Relaxed surfaces of ZrLi2S12Mg3Ca6 (Cm)

Miller indices refer to the conventional cell with roughly a = 6.7 Å, b = 11.6 Å, c = 13.3 Å, beta = 109.5°. A slab's termination, or an adsorbate's site, needn't be the most stable one. Unless it was free, the lattice is the bulk crystal's, which may come from another functional.

A (132) slab (24 Ca, 8 Li, 12 Mg, 48 S and 4 Zr atoms), relaxed in r2SCAN+rVV10 with the first 48 atoms held:
96
Lattice="11.579 0 0 3.8583 15.3828 0 0 0 23.5485" pbc="T T F"
S 3.86 11.55 10.234
Ca 9.649 9.573 10.35
S 7.791 11.623 10.337
S 11.506 11.623 10.338
S 3.858 7.565 10.435
S 7.72 7.567 10.434
S 11.579 7.568 10.436
Ca 5.808 9.59 10.377
Ca 13.49 9.591 10.376
Li 5.789 13.406 10.385
Zr 9.649 13.437 10.363
Li 13.508 13.407 10.385
S 7.801 15.247 10.384
S 11.495 15.247 10.385
Mg 1.915 1.718 10.503
Mg 5.79 1.703 10.482
Mg 9.664 1.718 10.503
S 11.581 3.565 10.548
Ca 9.646 5.55 10.497
Ca 1.937 5.554 10.504
Ca 5.784 5.552 10.501
S 3.859 15.331 10.502
S 3.86 3.504 10.588
S 7.718 3.505 10.59
S 9.649 13.487 12.959
S 1.847 1.802 13.109
S 9.732 1.801 13.109
Ca 3.859 11.51 13.074
Ca 7.7 11.528 13.101
Ca 11.597 11.527 13.102
S 5.716 13.561 13.062
S 13.58 13.56 13.062
Li 7.718 15.344 13.11
Li 11.578 15.343 13.109
Zr 3.859 15.374 13.088
S 5.789 1.885 13.226
Mg 11.579 3.64 13.206
Mg 3.874 3.655 13.228
Mg 7.704 3.655 13.227
Ca 3.856 7.487 13.222
Ca 7.726 7.492 13.229
Ca 11.573 7.489 13.225
S 5.789 9.505 13.16
S 9.647 9.502 13.16
S 13.509 9.504 13.159
S 1.928 5.442 13.314
S 9.649 5.441 13.312
S 5.791 5.502 13.272
S 1.928 5.585 7.62
S 5.793 5.593 7.633
S 9.647 5.57 7.626
Ca 7.733 7.631 7.637
Ca 11.566 7.627 7.637
S 9.651 9.562 7.569
S 5.664 9.733 7.556
S 13.634 9.731 7.556
S 5.657 13.377 7.626
S 13.639 13.374 7.626
S 5.789 1.617 7.737
Ca 3.859 7.594 7.652
S 1.934 1.558 7.832
S 9.645 1.554 7.833
Ca 3.861 3.583 7.77
Ca 7.721 3.583 7.772
Ca 11.577 3.577 7.775
Li 7.883 11.377 7.813
Li 11.415 11.378 7.813
Zr 3.859 11.631 7.826
S 9.648 13.489 7.812
Mg 7.725 15.224 7.934
Mg 11.57 15.224 7.934
Mg 3.858 15.18 7.985
S 11.58 0.031 15.64
Zr 5.79 1.84 15.635
Li 1.794 1.954 15.65
Li 9.784 1.954 15.65
Mg 1.824 5.549 15.785
Mg 9.753 5.548 15.785
Mg 5.79 5.57 15.762
Ca 5.815 13.502 15.838
Ca 9.647 13.456 15.796
Ca 13.483 13.504 15.837
S 3.992 3.692 15.865
S 7.588 3.691 15.864
S 11.578 3.804 15.861
Ca 9.643 9.445 15.941
S 3.966 0.129 15.955
S 7.612 0.13 15.955
S 3.841 7.342 16.045
S 11.583 7.427 16.043
Ca 5.78 9.428 15.962
Ca 13.522 9.456 15.959
S 3.865 11.479 15.979
S 7.708 11.469 15.966
S 11.583 11.48 15.963
S 7.733 7.343 16.051

A (010) slab (12 Ca, 4 Li, 6 Mg, 24 S and 2 Zr atoms), relaxed in r2SCAN+rVV10:
48
Lattice="6.6849 0 0 -2.2285 12.5368 0 0 0 24.7076" pbc="T T F"
S 1.07 7.69 7.333
Ca 5.572 5.938 7.544
Ca 3.27 9.361 7.498
S 3.318 4.243 7.561
S -1.204 11.071 7.571
S 5.898 1.6 7.666
Mg 1.293 2.937 8.099
Li 0.842 12.384 8.064
Ca 2.207 6.079 9.31
S 4.441 7.692 9.318
Ca 0.007 9.332 9.317
Mg 4.518 2.923 9.406
S 2.315 11.031 9.378
Zr -2.219 12.517 9.363
S -0.017 4.464 9.516
S 2.241 1.373 9.683
S 5.636 1.465 11.293
S -1.147 11.004 11.292
S 3.311 4.357 11.377
Ca 5.526 6.068 11.43
S 1.092 7.73 11.358
Ca 3.317 9.398 11.42
Mg 1.125 2.874 11.555
Li 1.061 12.468 11.592
Li 4.404 12.468 13.116
Mg 4.467 2.874 13.152
S -0.032 4.357 13.331
Ca 2.183 6.068 13.278
S 4.435 7.73 13.349
Ca -0.025 9.398 13.288
S 2.293 1.465 13.414
S 2.195 11.004 13.415
S 5.583 1.373 15.025
S 3.325 4.464 15.192
Mg 1.175 2.923 15.302
S -1.027 11.031 15.329
Zr 1.124 12.517 15.345
Ca 5.55 6.079 15.398
S 1.098 7.692 15.39
Ca 3.349 9.332 15.391
Mg 4.636 2.937 16.609
Li 4.185 12.384 16.643
S 2.556 1.6 17.042
S -0.024 4.243 17.146
S 2.138 11.071 17.137
Ca 2.229 5.938 17.163
Ca -0.073 9.361 17.21
S 4.412 7.69 17.375

A (10-2) slab (24 Ca, 8 Li, 12 Mg, 48 S and 4 Zr atoms), relaxed in r2SCAN+rVV10 with the first 48 atoms held:
96
Lattice="11.5803 0 0 0 15.3824 0 0 0 23.5477" pbc="T T F"
S 3.859 3.505 10.234
S 7.722 3.505 10.234
Mg 1.915 1.718 10.321
Mg 5.79 1.703 10.342
Mg 9.665 1.718 10.321
S 0 3.563 10.279
Ca 5.79 5.547 10.33
Ca 1.928 5.555 10.32
Ca 9.653 5.555 10.32
S 0 15.33 10.323
S 0 7.567 10.387
S 3.859 7.567 10.39
S 7.722 7.567 10.39
Ca 1.949 9.591 10.448
Ca 9.632 9.591 10.448
Li 1.93 13.406 10.439
Li 9.651 13.406 10.439
S 3.943 15.247 10.44
S 7.637 15.247 10.44
Ca 5.79 9.571 10.473
S 3.933 11.623 10.487
S 7.647 11.623 10.487
Zr 5.79 13.436 10.461
S 0 11.55 10.589
S 1.932 1.569 12.958
S 5.79 1.626 13.003
S 9.649 1.569 12.958
Ca 3.862 3.618 13.044
Ca 7.718 3.618 13.044
S 5.79 13.393 13.047
Mg 3.875 15.164 13.045
Mg 7.705 15.164 13.045
Ca 0 3.61 13.054
S 1.931 5.63 13.114
S 5.79 5.63 13.111
S 9.649 5.63 13.114
Mg 0 15.148 13.066
Ca 0 7.634 13.197
Ca 3.841 7.654 13.172
Ca 7.739 7.654 13.172
S 1.857 9.686 13.211
S 9.724 9.686 13.211
Zr 0 11.499 13.185
Li 3.861 11.469 13.163
Li 7.72 11.469 13.163
S 1.847 13.31 13.164
S 9.733 13.31 13.164
S 5.79 9.613 13.314
S 1.953 5.405 7.498
S 9.627 5.405 7.498
S 5.79 5.491 7.511
Ca 0 7.478 7.604
Ca 3.864 7.519 7.588
Ca 7.717 7.519 7.588
S 1.929 9.531 7.582
S 9.652 9.531 7.582
S 5.79 9.553 7.571
S 1.824 13.573 7.594
S 9.757 13.573 7.594
S 1.796 1.754 7.684
S 9.784 1.754 7.684
S 5.79 1.865 7.688
Ca 3.832 11.565 7.71
Ca 7.748 11.565 7.71
Mg 0 3.632 7.787
Mg 3.968 3.612 7.763
Mg 7.613 3.612 7.763
Ca 0 11.516 7.752
Li 4 0.015 7.899
Li 7.58 0.015 7.899
S 5.79 13.475 7.908
Zr 0 15.286 7.914
Mg 5.79 13.243 15.564
Mg 1.923 13.286 15.614
Mg 9.657 13.286 15.614
Li 1.762 9.441 15.736
Li 9.819 9.441 15.736
Zr 5.79 9.694 15.721
S 0 11.551 15.737
S 3.856 15.003 15.716
S 7.724 15.003 15.716
Ca 1.927 1.646 15.776
Ca 5.79 1.64 15.776
Ca 9.654 1.646 15.776
S 0 15.057 15.811
S 0 3.642 15.91
S 3.855 3.647 15.929
S 7.725 3.647 15.929
Ca 1.918 5.694 15.912
Ca 5.79 5.654 15.896
Ca 9.663 5.694 15.912
S 3.991 11.439 15.92
S 7.589 11.439 15.92
S 0 7.627 15.979
S 3.987 7.794 15.993
S 7.594 7.794 15.993

A (11-3) slab (18 Ca, 6 Li, 9 Mg, 36 S and 3 Zr atoms), relaxed in r2SCAN+rVV10 with the first 26 atoms held:
72
Lattice="6.6856 0 0 -1.1126 18.4299 0 0 0 26.5665" pbc="T T F"
Li 2.228 2.837 11.18
S 1.029 0.452 11.448
Ca 5.582 16.311 11.542
S 4.456 13.766 11.61
Ca 3.338 11.211 11.688
S 2.229 8.672 11.797
Mg 1.122 6.264 12.014
S -0.049 3.797 12.337
Zr 5.57 1.448 12.52
S 3.386 17.521 12.711
Ca 2.239 14.925 12.83
S 1.113 12.352 12.919
Ca -0.001 9.798 12.999
S 5.571 7.211 13.054
Mg 4.465 4.827 13.347
S 3.437 2.443 13.593
Li 2.227 0.007 13.806
S 0.042 16 14.123
S 4.458 10.937 14.235
Ca 5.549 13.497 14.156
Ca 3.346 8.374 14.32
S 2.226 5.795 14.368
Mg 1.095 3.424 14.65
S -0.049 1.089 14.849
Li 4.458 17.023 15.118
S 3.258 14.638 15.386
S 4.109 4.667 7.37
S 1.004 18.098 7.574
Ca 3.166 2.198 7.691
S 5.434 12.861 7.801
Ca -0.167 15.59 7.788
S 3.275 8.059 8.382
Mg 4.313 10.619 8.395
S 1.062 3.406 8.736
Zr 2.402 5.6 8.764
Ca 0.036 0.773 8.932
S 4.418 16.628 8.954
Ca 3.381 14.038 9.102
S 2.193 11.445 9.162
Li 5.596 4.413 9.441
S 0.151 6.689 9.627
Mg 1.281 8.987 9.556
S 4.487 1.816 10.135
Ca 2.193 17.748 10.108
S 1.1 15.173 10.197
Ca -0.004 12.618 10.284
S 5.629 10.009 10.4
Mg 4.569 7.636 10.602
S 3.374 5.31 10.977
Ca 2.205 12.043 15.547
S 1.05 9.5 15.634
Ca -0.006 6.929 15.742
S 5.562 4.412 15.821
Mg 4.474 2.049 16.039
S 2.128 18.102 16.188
Zr 1.142 15.732 16.526
Ca 5.435 10.67 16.788
S 0.029 13.327 16.795
Ca 3.272 5.515 16.894
S 4.459 8.041 16.879
S 2.248 2.946 16.978
Mg 0.985 0.712 17.062
Li 4.468 14.569 17.518
S -0.95 16.762 17.452
Ca 2.284 8.974 18.049
S 3.228 11.528 18.114
Mg 3.594 17.704 18.134
Ca 0.141 3.97 18.214
S 5.62 1.542 18.347
S 1.156 6.495 18.298
Li 1.776 13.301 18.608
S 2.417 15.596 18.69
